Relaxed structures from a DFT study of gaseous TiCl(NH2)2; name: diamidochlorotitanium

They can include metastable forms and fragments. An ion may have rearranged or come apart. Learned potentials proposed many of the starting structures.

The neutral form of TiCl(NH2)2 (1 Cl, 4 H, 2 N and 1 Ti atoms, doublet), relaxed in ωB97X-D3(BJ):
8
pbc="F F F"
Ti -0.125 -0.576 0.112
Cl -0.59 -2.729 0.533
N 0.967 -0.09 -1.356
H 1.393 -0.723 -2.021
H 1.219 0.86 -1.6
N -0.814 0.798 1.218
H -1.41 0.674 2.027
H -0.64 1.787 1.087

The cation of TiCl(NH2)2 (1 Cl, 4 H, 2 N and 1 Ti atoms, charge +1, singlet), relaxed in ωB97X-D3(BJ):
8
pbc="F F F"
Ti -0.335 -0.561 -0.025
Cl -0.368 -2.582 0.68
N 0.846 -0.101 -1.323
H 1.398 -0.767 -1.861
H 1.106 0.85 -1.577
N -0.8 0.772 1.113
H -1.218 0.625 2.03
H -0.63 1.764 0.963

The anion of TiCl(NH2)2 (1 Cl, 4 H, 2 N and 1 Ti atoms, charge -1, triplet), relaxed in ωB97X-D3(BJ):
8
pbc="F F F"
Ti -0.013 -0.597 0.228
Cl -0.198 -2.717 1.33
N 0.808 -0.279 -1.575
H 1.223 -0.943 -2.214
H 0.866 0.639 -1.997
N -0.736 1.014 1.178
H -1.701 1.326 1.17
H -0.248 1.558 1.881
